Relaxed structures from a DFT study of SiBrCl2 adsorbed on Sc/Si-terminated ScSi(010) (axes c < a < b)

They can include metastable forms and reference structures, such as a clean host or a free molecule. Learned potentials proposed many of the starting structures, and made any amorphous part.

A slab (BrCl2Sc32Si33), relaxed in rev-vdW-DF2 with the first 32 atoms held:
68
Lattice="10.8048 0 0 -0.896 10.7675 0 0 0 25" pbc="T T F"
Sc 0.619 0.673 6
Sc 6.022 0.673 6
Sc 3.096 3.365 6
Sc 8.499 3.365 6
Sc 0.171 6.057 6
Sc 5.574 6.057 6
Sc 2.648 8.749 6
Sc 8.051 8.749 6
Si 3.321 0.673 6.562
Si 8.723 0.673 6.562
Si 0.395 3.365 6.562
Si 5.798 3.365 6.562
Si 2.873 6.057 6.562
Si 8.275 6.057 6.562
Si -0.053 8.749 6.562
Si 5.35 8.749 6.562
Si 4.559 2.019 8.182
Si 9.961 2.019 8.182
Si 1.634 4.711 8.182
Si 7.036 4.711 8.182
Si 4.111 7.403 8.182
Si 9.514 7.403 8.182
Si 1.186 10.095 8.182
Si 6.588 10.095 8.182
Sc 1.858 2.019 8.744
Sc 7.26 2.019 8.744
Sc 4.335 4.711 8.744
Sc 9.738 4.711 8.744
Sc 1.41 7.403 8.744
Sc 6.812 7.403 8.744
Sc 3.887 10.095 8.744
Sc 9.289 10.095 8.744
Sc 4.556 2.021 10.941
Sc 9.964 2.02 10.948
Sc 1.625 4.713 10.933
Sc 4.11 7.395 10.941
Sc 9.512 7.402 10.935
Sc 1.186 10.098 10.941
Sc 6.594 10.088 10.925
Sc 7.029 4.712 10.953
Si 1.859 2.017 11.501
Si 7.268 2.026 11.479
Si 4.335 4.713 11.507
Si 9.726 4.709 11.503
Si 1.411 7.411 11.493
Si 6.806 7.399 11.519
Si 3.881 10.078 11.477
Si 9.294 10.093 11.509
Si 6.04 0.635 13.011
Si 3.064 3.392 13.108
Si 8.058 8.745 13.148
Si 2.647 8.768 13.147
Si 0.643 0.677 13.167
Si 8.482 3.373 13.169
Si 5.566 6.043 13.176
Si 0.163 6.063 13.154
Sc 8.699 0.686 13.617
Sc 0.384 3.37 13.589
Sc 2.857 6.07 13.586
Sc 8.272 6.053 13.596
Sc -0.044 8.75 13.588
Sc 3.391 0.724 13.675
Sc 5.765 3.287 13.675
Sc 5.35 8.772 13.689
Si 7.123 0.621 15.824
Br 4.787 1.881 15.956
Cl 5.227 9.371 16.21
Cl 7.584 1.082 17.846

A slab (BrCl2Sc32Si33), relaxed in rev-vdW-DF2 with the first 32 atoms held:
68
Lattice="10.8048 0 0 -0.896 10.7675 0 0 0 25" pbc="T T F"
Sc 0.619 0.673 6
Sc 6.022 0.673 6
Sc 3.096 3.365 6
Sc 8.499 3.365 6
Sc 0.171 6.057 6
Sc 5.574 6.057 6
Sc 2.648 8.749 6
Sc 8.051 8.749 6
Si 3.321 0.673 6.562
Si 8.723 0.673 6.562
Si 0.395 3.365 6.562
Si 5.798 3.365 6.562
Si 2.873 6.057 6.562
Si 8.275 6.057 6.562
Si -0.053 8.749 6.562
Si 5.35 8.749 6.562
Si 4.559 2.019 8.182
Si 9.961 2.019 8.182
Si 1.634 4.711 8.182
Si 7.036 4.711 8.182
Si 4.111 7.403 8.182
Si 9.514 7.403 8.182
Si 1.186 10.095 8.182
Si 6.588 10.095 8.182
Sc 1.858 2.019 8.744
Sc 7.26 2.019 8.744
Sc 4.335 4.711 8.744
Sc 9.738 4.711 8.744
Sc 1.41 7.403 8.744
Sc 6.812 7.403 8.744
Sc 3.887 10.095 8.744
Sc 9.289 10.095 8.744
Sc 4.558 2.023 10.941
Sc 9.969 2.013 10.924
Sc 7.032 4.712 10.94
Sc 4.102 7.405 10.934
Sc 1.182 10.094 10.936
Sc 6.586 10.085 10.941
Sc 1.636 4.712 10.952
Sc 9.506 7.406 10.953
Si 1.863 2.018 11.511
Si 7.252 1.998 11.471
Si 4.335 4.708 11.504
Si 9.747 4.722 11.474
Si 1.398 7.402 11.503
Si 6.812 7.404 11.507
Si 3.887 10.103 11.492
Si 9.282 10.092 11.522
Si 8.519 3.324 12.991
Si 0.626 0.669 13.147
Si 6.017 0.694 13.143
Si 5.539 6.085 13.109
Si 3.122 3.368 13.174
Si 0.153 6.067 13.172
Si 8.042 8.735 13.176
Si 2.639 8.755 13.154
Sc 3.33 0.674 13.589
Sc 0.361 3.382 13.623
Sc 2.858 6.063 13.592
Sc -0.057 8.745 13.599
Sc 5.334 8.765 13.589
Sc 8.719 0.701 13.702
Sc 5.883 3.419 13.679
Sc 8.237 5.974 13.672
Si 9.522 3.52 15.757
Cl 7.315 4.579 15.784
Br 8.506 1.285 16.352
Cl 9.915 4.206 17.734

A slab (BrCl2Sc32Si33), relaxed in rev-vdW-DF2 with the first 32 atoms held:
68
Lattice="10.8048 0 0 -0.896 10.7675 0 0 0 25" pbc="T T F"
Sc 0.619 0.673 6
Sc 6.022 0.673 6
Sc 3.096 3.365 6
Sc 8.499 3.365 6
Sc 0.171 6.057 6
Sc 5.574 6.057 6
Sc 2.648 8.749 6
Sc 8.051 8.749 6
Si 3.321 0.673 6.562
Si 8.723 0.673 6.562
Si 0.395 3.365 6.562
Si 5.798 3.365 6.562
Si 2.873 6.057 6.562
Si 8.275 6.057 6.562
Si -0.053 8.749 6.562
Si 5.35 8.749 6.562
Si 4.559 2.019 8.182
Si 9.961 2.019 8.182
Si 1.634 4.711 8.182
Si 7.036 4.711 8.182
Si 4.111 7.403 8.182
Si 9.514 7.403 8.182
Si 1.186 10.095 8.182
Si 6.588 10.095 8.182
Sc 1.858 2.019 8.744
Sc 7.26 2.019 8.744
Sc 4.335 4.711 8.744
Sc 9.738 4.711 8.744
Sc 1.41 7.403 8.744
Sc 6.812 7.403 8.744
Sc 3.887 10.095 8.744
Sc 9.289 10.095 8.744
Sc 4.561 2.021 10.935
Sc 9.961 2.016 10.948
Sc 1.642 4.706 10.924
Sc 4.119 7.404 10.94
Sc 9.512 7.405 10.941
Sc 1.183 10.094 10.941
Sc 6.585 10.103 10.933
Sc 7.035 4.718 10.953
Si 1.86 2.014 11.509
Si 7.262 2.03 11.503
Si 4.338 4.717 11.519
Si 9.732 4.703 11.479
Si 1.427 7.41 11.477
Si 6.811 7.402 11.507
Si 3.88 10.092 11.493
Si 9.292 10.094 11.501
Si 0.21 6.041 13.011
Si 3.102 3.357 13.147
Si 2.63 8.749 13.147
Si 8.022 8.778 13.108
Si 0.618 0.648 13.167
Si 6.016 0.68 13.153
Si 8.49 3.381 13.169
Si 5.587 6.065 13.176
Sc 3.321 0.664 13.588
Sc 8.717 0.684 13.589
Sc 0.381 3.388 13.616
Sc 5.801 3.368 13.596
Sc 5.336 8.763 13.586
Sc 2.85 6.055 13.688
Sc 8.35 6.096 13.675
Sc -0.097 8.673 13.675
Si 0.318 4.961 15.824
Br 9.667 7.188 15.955
Cl 2.241 6.137 16.207
Cl -0.098 4.468 17.849

A slab (BrCl2Sc32Si33), relaxed in rev-vdW-DF2 with the first 32 atoms held:
68
Lattice="10.8048 0 0 -0.896 10.7675 0 0 0 25" pbc="T T F"
Sc 0.619 0.673 6
Sc 6.022 0.673 6
Sc 3.096 3.365 6
Sc 8.499 3.365 6
Sc 0.171 6.057 6
Sc 5.574 6.057 6
Sc 2.648 8.749 6
Sc 8.051 8.749 6
Si 3.321 0.673 6.562
Si 8.723 0.673 6.562
Si 0.395 3.365 6.562
Si 5.798 3.365 6.562
Si 2.873 6.057 6.562
Si 8.275 6.057 6.562
Si -0.053 8.749 6.562
Si 5.35 8.749 6.562
Si 4.559 2.019 8.182
Si 9.961 2.019 8.182
Si 1.634 4.711 8.182
Si 7.036 4.711 8.182
Si 4.111 7.403 8.182
Si 9.514 7.403 8.182
Si 1.186 10.095 8.182
Si 6.588 10.095 8.182
Sc 1.858 2.019 8.744
Sc 7.26 2.019 8.744
Sc 4.335 4.711 8.744
Sc 9.738 4.711 8.744
Sc 1.41 7.403 8.744
Sc 6.812 7.403 8.744
Sc 3.887 10.095 8.744
Sc 9.289 10.095 8.744
Sc 4.56 2.02 10.95
Sc 9.961 2.027 10.936
Sc 1.616 4.72 10.92
Sc 4.11 7.402 10.942
Sc 9.512 7.397 10.93
Sc 1.2 10.099 10.939
Sc 6.59 10.088 10.935
Sc 7.023 4.705 10.959
Si 1.857 2.022 11.48
Si 7.256 2.026 11.507
Si 4.334 4.718 11.5
Si 9.717 4.71 11.504
Si 1.412 7.415 11.496
Si 6.806 7.393 11.523
Si 3.885 10.082 11.492
Si 9.305 10.086 11.491
Si 6.046 0.621 13.06
Si 0.665 0.678 13.138
Si 3.039 3.414 13.057
Si 8.067 8.735 13.139
Si 8.475 3.381 13.181
Si 5.56 6.027 13.186
Si 0.157 6.065 13.151
Si 2.65 8.773 13.154
Sc 8.764 0.687 13.567
Sc 0.379 3.369 13.585
Sc 2.848 6.07 13.587
Sc 8.269 6.054 13.605
Sc -0.043 8.754 13.59
Sc 3.39 0.763 13.718
Sc 5.356 8.756 13.71
Sc 5.703 3.238 13.773
Cl 4.387 2.02 15.718
Si 7.387 0.837 15.75
Br 5.279 9.547 16.349
Cl 7.294 1.855 17.588

A slab (BrCl2Sc32Si33), relaxed in rev-vdW-DF2 with the first 32 atoms held:
68
Lattice="10.8048 0 0 -0.896 10.7675 0 0 0 25" pbc="T T F"
Sc 0.619 0.673 6
Sc 6.022 0.673 6
Sc 3.096 3.365 6
Sc 8.499 3.365 6
Sc 0.171 6.057 6
Sc 5.574 6.057 6
Sc 2.648 8.749 6
Sc 8.051 8.749 6
Si 3.321 0.673 6.562
Si 8.723 0.673 6.562
Si 0.395 3.365 6.562
Si 5.798 3.365 6.562
Si 2.873 6.057 6.562
Si 8.275 6.057 6.562
Si -0.053 8.749 6.562
Si 5.35 8.749 6.562
Si 4.559 2.019 8.182
Si 9.961 2.019 8.182
Si 1.634 4.711 8.182
Si 7.036 4.711 8.182
Si 4.111 7.403 8.182
Si 9.514 7.403 8.182
Si 1.186 10.095 8.182
Si 6.588 10.095 8.182
Sc 1.858 2.019 8.744
Sc 7.26 2.019 8.744
Sc 4.335 4.711 8.744
Sc 9.738 4.711 8.744
Sc 1.41 7.403 8.744
Sc 6.812 7.403 8.744
Sc 3.887 10.095 8.744
Sc 9.289 10.095 8.744
Sc 4.571 2.024 10.94
Sc 9.963 2.011 10.933
Sc 1.634 4.719 10.936
Sc 7.037 4.713 10.949
Sc 4.094 7.412 10.921
Sc 1.184 10.09 10.93
Sc 6.588 10.093 10.942
Sc 9.499 7.398 10.96
Si 1.871 2.011 11.495
Si 7.258 2.005 11.49
Si 4.334 4.714 11.481
Si 9.735 4.718 11.504
Si 1.389 7.402 11.504
Si 6.811 7.41 11.501
Si 3.888 10.108 11.495
Si 9.284 10.085 11.523
Si 0.633 0.659 13.143
Si 8.523 3.315 13.052
Si 3.142 3.371 13.141
Si 5.518 6.106 13.06
Si 6.022 0.698 13.154
Si 0.148 6.074 13.18
Si 8.038 8.72 13.187
Si 2.635 8.758 13.15
Sc 3.329 0.679 13.591
Sc 0.435 3.378 13.567
Sc 2.857 6.063 13.583
Sc -0.059 8.746 13.604
Sc 5.325 8.762 13.586
Sc 8.728 0.684 13.706
Sc 5.868 3.455 13.716
Sc 8.182 5.93 13.772
Si 9.812 3.348 15.729
Cl 6.88 4.692 15.721
Cl 8.612 1.491 16.195
Br 9.818 4.31 17.798
